Relaxed structures from a DFT study of these cases:
- the Ru-H pair (Ru on Cu's site and interstitial H) in Cu (Fm-3m); 108-site supercell
- Ru on Cu's site in Cu (Fm-3m); 108-site supercell
- interstitial H in Cu (Fm-3m); 108-site supercell

They can include metastable forms, forms that only their symmetry keeps from distorting, and reference structures, such as a clean host or a free molecule. Many lattices were held, and may come from another functional. Learned potentials proposed many of the starting structures, and made any amorphous part.

A supercell with Ru in place of Cu and interstitial H (107 Cu, 1 H and 1 Ru atoms), relaxed in r2SCAN:
109
Lattice="0 0 10.7158 10.7158 0 0 0 10.7158 0" pbc="T T T"
H 7.144 0 1.697
Cu 1.786 0 1.788
Cu 5.28 0 1.808
Cu 9.008 0 1.808
Cu 0.015 1.801 1.793
Cu 3.557 1.801 1.793
Cu 7.144 1.864 1.808
Cu 1.786 3.58 1.79
Cu 5.343 3.586 1.793
Cu 8.944 3.586 1.793
Cu 0.008 5.358 1.79
Cu 3.564 5.358 1.79
Cu 7.144 5.358 1.788
Cu 1.786 7.136 1.79
Cu 5.343 7.129 1.793
Cu 8.944 7.129 1.793
Cu 0.015 8.915 1.793
Cu 3.557 8.915 1.793
Cu 7.144 8.852 1.808
Cu 0.011 0 3.585
Cu 3.561 0 3.585
Cu 7.144 0 3.617
Cu 1.786 1.793 3.579
Cu 5.345 1.799 3.59
Cu 8.943 1.799 3.59
Cu 0.007 3.579 3.578
Cu 3.565 3.579 3.578
Cu 7.144 3.583 3.585
Cu 1.786 5.358 3.576
Cu 5.351 5.358 3.579
Cu 8.936 5.358 3.579
Cu 0.007 7.137 3.578
Cu 3.565 7.137 3.578
Cu 7.144 7.133 3.585
Cu 1.786 8.923 3.579
Cu 5.345 8.917 3.59
Cu 8.943 8.917 3.59
Cu 1.786 0 5.356
Cu 5.35 0 5.362
Cu 8.937 0 5.362
Cu 0.008 1.794 5.362
Cu 3.563 1.794 5.362
Cu 7.144 1.794 5.362
Cu 1.786 3.577 5.359
Cu 5.35 3.58 5.362
Cu 8.937 3.58 5.362
Cu 0.005 5.358 5.359
Cu 3.567 5.358 5.359
Cu 7.144 5.358 5.356
Cu 1.786 7.139 5.359
Cu 5.35 7.135 5.362
Cu 8.937 7.135 5.362
Cu 0.008 8.922 5.362
Cu 3.563 8.922 5.362
Cu 7.144 8.922 5.362
Cu 0.012 0 7.133
Cu 3.56 0 7.133
Cu 7.144 0 7.149
Cu 1.786 1.793 7.14
Cu 5.349 1.795 7.135
Cu 8.939 1.795 7.135
Cu 0.006 3.577 7.14
Cu 3.566 3.577 7.14
Cu 7.144 3.584 7.133
Cu 1.786 5.358 7.141
Cu 5.351 5.358 7.14
Cu 8.937 5.358 7.14
Cu 0.006 7.138 7.14
Cu 3.566 7.138 7.14
Cu 7.144 7.132 7.133
Cu 1.786 8.923 7.14
Cu 5.349 8.921 7.135
Cu 8.939 8.921 7.135
Cu 1.786 0 8.921
Cu 5.327 0 8.899
Cu 8.96 0 8.899
Cu 0.011 1.794 8.92
Cu 3.561 1.794 8.92
Cu 7.144 1.817 8.899
Cu 1.786 3.578 8.924
Cu 5.35 3.583 8.92
Cu 8.938 3.583 8.92
Cu 0.006 5.358 8.924
Cu 3.566 5.358 8.924
Cu 7.144 5.358 8.921
Cu 1.786 7.138 8.924
Cu 5.35 7.133 8.92
Cu 8.938 7.133 8.92
Cu 0.011 8.922 8.92
Cu 3.561 8.922 8.92
Cu 7.144 8.899 8.899
Cu 0.009 0 10.707
Cu 3.563 0 10.707
Ru 7.144 0 10.681
Cu 1.786 1.791 10.714
Cu 5.328 1.816 10.709
Cu 8.96 1.816 10.709
Cu 0.01 3.582 10.713
Cu 3.562 3.582 10.713
Cu 7.144 3.581 10.707
Cu 1.786 5.358 10.714
Cu 5.352 5.358 10.714
Cu 8.935 5.358 10.714
Cu 0.01 7.133 10.713
Cu 3.562 7.133 10.713
Cu 7.144 7.135 10.707
Cu 1.786 8.924 10.714
Cu 5.328 8.9 10.709
Cu 8.96 8.9 10.709

A supercell with Ru in place of Cu and interstitial H (107 Cu, 1 H and 1 Ru atoms), relaxed in r2SCAN:
109
Lattice="0 0 10.7158 10.7158 0 0 0 10.7158 0" pbc="T T T"
Cu 0.01 3.578 -0.001
Cu 3.562 3.582 0
Cu 1.788 5.356 -0.001
Cu 3.566 7.134 -0.001
Cu 1.79 0.004 1.789
Cu 5.334 0.006 1.808
Cu 8.948 0.038 1.804
Cu 0.013 1.795 1.792
Cu 3.564 1.794 1.794
Cu 7.138 1.81 1.808
Cu 1.788 3.577 1.792
Cu 5.35 3.579 1.794
Cu 8.936 3.579 1.792
Cu 0.01 5.354 1.79
Cu 3.567 5.356 1.792
Cu 7.14 5.354 1.789
Cu 1.789 7.134 1.79
Cu 5.349 7.131 1.792
Cu 8.936 7.097 1.792
Cu 0.047 8.924 1.792
Cu 3.565 8.923 1.792
Cu 7.106 8.912 1.804
H 8.965 8.894 1.822
Cu 0.015 0.011 3.587
Cu 3.566 0.001 3.582
Cu 7.134 0.01 3.586
Cu 1.79 1.793 3.579
Cu 5.349 1.795 3.586
Cu 8.936 1.795 3.585
Cu 0.005 3.575 3.577
Cu 3.568 3.575 3.578
Cu 7.143 3.578 3.582
Cu 1.789 5.355 3.577
Cu 5.351 5.354 3.579
Cu 8.934 5.354 3.582
Cu 0.015 7.129 3.587
Cu 3.569 7.139 3.577
Cu 7.133 7.129 3.587
Cu 1.789 8.926 3.582
Cu 5.349 8.924 3.585
Cu 8.936 8.924 3.619
Cu 1.788 0.001 5.36
Cu 5.351 0.001 5.363
Cu 8.933 0.004 5.362
Cu 0.007 1.793 5.361
Cu 3.566 1.791 5.359
Cu 7.143 1.793 5.363
Cu 1.787 3.576 5.359
Cu 5.353 3.578 5.359
Cu 8.936 3.577 5.36
Cu 0.005 5.355 5.361
Cu 3.568 5.357 5.359
Cu 7.143 5.356 5.36
Cu 1.789 7.139 5.361
Cu 5.351 7.137 5.361
Cu 8.934 7.134 5.361
Cu 0.01 8.926 5.361
Cu 3.567 8.924 5.36
Cu 7.14 8.927 5.362
Cu 0.01 0.001 7.137
Cu 3.562 0 7.134
Cu 7.142 0.002 7.143
Cu 1.787 1.791 7.138
Cu 5.348 1.796 7.134
Cu 8.938 1.794 7.136
Cu 0.006 3.575 7.14
Cu 3.567 3.577 7.139
Cu 7.144 3.582 7.134
Cu 1.787 5.357 7.14
Cu 5.353 5.357 7.138
Cu 8.936 5.356 7.139
Cu 0.005 7.139 7.141
Cu 3.568 7.138 7.14
Cu 7.143 7.134 7.137
Cu 1.788 8.924 7.139
Cu 5.35 8.921 7.136
Cu 8.936 8.923 7.137
Cu 1.791 0.001 8.923
Cu 5.325 0.003 8.897
Cu 8.952 0.006 8.906
Cu 0.014 1.795 8.92
Cu 3.562 1.796 8.92
Cu 7.141 1.818 8.897
Cu 1.787 3.578 8.925
Cu 5.348 3.582 8.92
Cu 8.938 3.579 8.922
Cu 0.007 5.354 8.923
Cu 3.566 5.357 8.925
Cu 7.143 5.352 8.923
Cu 1.79 7.137 8.923
Cu 5.349 7.13 8.92
Cu 8.936 7.131 8.921
Cu 0.013 8.924 8.921
Cu 3.564 8.921 8.922
Cu 7.138 8.907 8.906
Cu 0.014 0.01 10.706
Cu 3.571 0.002 10.714
Ru 7.118 0.026 10.69
Cu 1.791 1.793 10.715
Cu 5.325 1.818 10.713
Cu 8.952 1.81 10.71
Cu 7.142 3.573 10.714
Cu 5.351 5.352 10.715
Cu 8.933 5.354 10.712
Cu 0.015 7.129 10.704
Cu 7.134 7.13 10.706
Cu 1.79 8.927 10.712
Cu 5.334 8.907 10.71
Cu 8.948 8.912 10.677

A supercell with Ru in place of Cu and interstitial H (107 Cu, 1 H and 1 Ru atoms), relaxed in r2SCAN:
109
Lattice="0 0 10.7158 10.7158 0 0 0 10.7158 0" pbc="T T T"
Cu 3.571 0 0.039
Ru 7.151 0 0.01
Cu 10.712 0 0.007
Cu 1.773 1.798 0.011
Cu 5.347 1.816 0.01
Cu 8.952 1.811 0.003
Cu 0.004 3.584 0.003
Cu 3.564 3.58 0.005
Cu 7.147 3.58 0.002
Cu 1.785 5.358 0.002
Cu 5.355 5.358 0.001
Cu 8.934 5.358 0.001
Cu 0.004 7.132 0.003
Cu 3.564 7.136 0.005
Cu 7.147 7.136 0.002
Cu 1.773 8.918 0.011
Cu 5.347 8.9 0.01
Cu 8.952 8.905 0.003
Cu 1.778 0 1.792
Cu 5.343 0 1.812
Cu 8.954 0 1.814
Cu 0.003 1.797 1.797
Cu 3.563 1.798 1.795
Cu 7.148 1.811 1.811
Cu 1.784 3.58 1.794
Cu 5.355 3.583 1.795
Cu 8.936 3.582 1.794
Cu 0.004 5.358 1.792
Cu 3.568 5.358 1.792
Cu 7.146 5.358 1.791
Cu 1.784 7.135 1.794
Cu 5.355 7.133 1.795
Cu 8.936 7.134 1.794
Cu 0.003 8.919 1.797
Cu 3.563 8.918 1.795
Cu 7.148 8.905 1.811
Cu 0.008 0 3.582
Cu 3.563 0 3.581
Cu 7.147 0 3.577
Cu 1.784 1.792 3.577
Cu 5.353 1.794 3.579
Cu 8.937 1.795 3.579
Cu 0.004 3.578 3.576
Cu 3.569 3.577 3.576
Cu 7.146 3.581 3.579
Cu 1.787 5.358 3.575
Cu 5.355 5.358 3.576
Cu 8.936 5.358 3.577
Cu 0.004 7.138 3.576
Cu 3.569 7.139 3.576
Cu 7.146 7.134 3.579
Cu 1.784 8.924 3.577
Cu 5.353 8.922 3.579
Cu 8.937 8.921 3.579
Cu 1.78 0 5.358
Cu 5.361 0 5.353
Cu 8.934 0 5.355
Cu 0 1.794 5.354
Cu 3.567 1.797 5.356
Cu 7.149 1.793 5.352
Cu 1.784 3.579 5.355
Cu 5.357 3.581 5.354
Cu 8.935 3.579 5.356
Cu 0.004 5.358 5.358
Cu 3.57 5.358 5.357
Cu 7.147 5.358 5.357
Cu 1.784 7.137 5.355
Cu 5.357 7.135 5.354
Cu 8.935 7.137 5.356
Cu 0 8.921 5.354
Cu 3.567 8.919 5.356
Cu 7.149 8.923 5.352
Cu 0.003 0 7.131
Cu 3.566 0 7.098
Cu 7.148 0 7.131
Cu 1.773 1.8 7.129
Cu 5.363 1.803 7.123
Cu 8.935 1.794 7.134
Cu -0.001 3.58 7.138
Cu 3.569 3.578 7.136
Cu 7.148 3.583 7.135
Cu 1.785 5.358 7.14
Cu 5.356 5.358 7.138
Cu 8.935 5.358 7.139
Cu -0.001 7.136 7.138
Cu 3.569 7.138 7.136
Cu 7.148 7.133 7.135
Cu 1.773 8.915 7.129
Cu 5.363 8.912 7.123
Cu 8.935 8.921 7.134
Cu 1.741 0 8.93
H 3.569 0 8.923
Cu 5.379 0 8.905
Cu 8.95 0 8.908
Cu 0.002 1.798 8.924
Cu 3.563 1.832 8.923
Cu 7.147 1.812 8.908
Cu 1.779 3.578 8.926
Cu 5.356 3.582 8.923
Cu 8.935 3.582 8.924
Cu 0.003 5.358 8.926
Cu 3.567 5.358 8.925
Cu 7.145 5.358 8.926
Cu 1.779 7.137 8.926
Cu 5.356 7.134 8.923
Cu 8.935 7.134 8.924
Cu 0.002 8.918 8.924
Cu 3.563 8.884 8.923
Cu 7.147 8.904 8.908

A supercell with Ru in place of Cu and interstitial H (107 Cu, 1 H and 1 Ru atoms), relaxed in r2SCAN:
109
Lattice="0 0 10.7158 10.7158 0 0 0 10.7158 0" pbc="T T T"
Cu 1.785 1.79 0.002
Cu 8.961 1.813 0.006
Cu 0.011 3.583 0.003
Cu 3.552 3.592 0.002
Cu 7.15 3.588 0.006
Cu 1.786 5.358 0.001
Cu 5.354 5.359 0.002
Cu 8.939 5.363 0.004
Cu 0.014 7.129 0.001
Cu 3.561 7.132 0.003
Cu 7.147 7.141 0.003
Cu 1.781 8.921 0.004
Cu 5.331 8.898 0.006
Cu 8.969 8.891 0.005
Cu 0.002 10.713 0.003
Cu 3.556 10.709 0.006
Ru 7.178 10.682 0.034
Cu 5.278 1.866 0.077
Cu 0.011 1.794 1.796
Cu 3.542 1.795 1.812
Cu 7.15 1.813 1.817
Cu 1.78 3.582 1.795
Cu 5.349 3.601 1.812
Cu 8.94 3.583 1.796
Cu 0.006 5.359 1.794
Cu 3.562 5.363 1.795
Cu 7.148 5.363 1.795
Cu 1.784 7.138 1.794
Cu 5.35 7.133 1.796
Cu 8.942 7.133 1.798
Cu 0.011 8.918 1.798
Cu 3.561 8.92 1.796
Cu 7.149 8.891 1.825
Cu 1.781 10.712 1.795
Cu 5.331 10.71 1.817
Cu 8.969 10.71 1.825
Cu 1.782 1.792 3.581
Cu 5.35 1.794 3.578
Cu 8.94 1.794 3.583
Cu 0.005 3.578 3.577
Cu 3.564 3.58 3.58
Cu 7.146 3.583 3.583
Cu 1.786 5.358 3.578
Cu 5.352 5.362 3.581
Cu 8.938 5.359 3.578
Cu 0.007 7.137 3.579
Cu 3.566 7.139 3.577
Cu 7.145 7.129 3.586
Cu 1.784 8.921 3.578
Cu 5.35 8.919 3.583
Cu 8.942 8.918 3.583
Cu 0.014 10.714 3.586
Cu 3.561 10.713 3.583
Cu 7.147 10.713 3.574
Cu 0.009 1.792 5.354
Cu 3.564 1.792 5.353
Cu 7.146 1.79 5.357
Cu 1.786 3.577 5.358
Cu 5.351 3.58 5.353
Cu 8.939 3.582 5.352
Cu 0.006 5.358 5.358
Cu 3.567 5.358 5.358
Cu 7.145 5.358 5.358
Cu 1.786 7.138 5.358
Cu 5.352 7.135 5.354
Cu 8.938 7.138 5.356
Cu 0.006 8.921 5.356
Cu 3.562 8.921 5.352
Cu 7.148 8.921 5.353
Cu 1.786 10.714 5.358
Cu 5.354 10.714 5.357
Cu 8.939 10.712 5.353
Cu 1.781 1.792 7.135
Cu 5.348 1.796 7.124
Cu 8.956 1.795 7.114
Cu 0.008 3.58 7.136
Cu 3.568 3.576 7.14
Cu 7.146 3.592 7.123
Cu 1.786 5.358 7.139
Cu 5.351 5.363 7.135
Cu 8.939 5.363 7.134
Cu 0.005 7.139 7.138
Cu 3.564 7.136 7.136
Cu 7.146 7.132 7.133
Cu 1.78 8.921 7.134
Cu 5.349 8.904 7.114
Cu 8.94 8.92 7.133
Cu 0.011 10.713 7.133
Cu 3.552 10.713 7.123
Cu 7.15 10.709 7.127
Cu 7.221 1.866 8.85
Cu 5.278 10.639 8.85
Cu 0.006 1.794 8.922
Cu 3.552 1.796 8.919
Cu 1.781 3.58 8.923
Cu 5.348 3.592 8.919
Cu 8.956 3.601 8.921
Cu 0.009 5.362 8.924
Cu 3.564 5.363 8.923
Cu 7.146 5.359 8.926
Cu 1.782 7.135 8.924
Cu 5.35 7.138 8.922
Cu 8.94 7.133 8.922
Cu 0.011 8.919 8.922
Cu 3.542 8.904 8.921
Cu 7.15 8.898 8.903
Cu 1.785 10.714 8.926
Cu 8.961 10.71 8.903
H 6.205 0.939 9.776
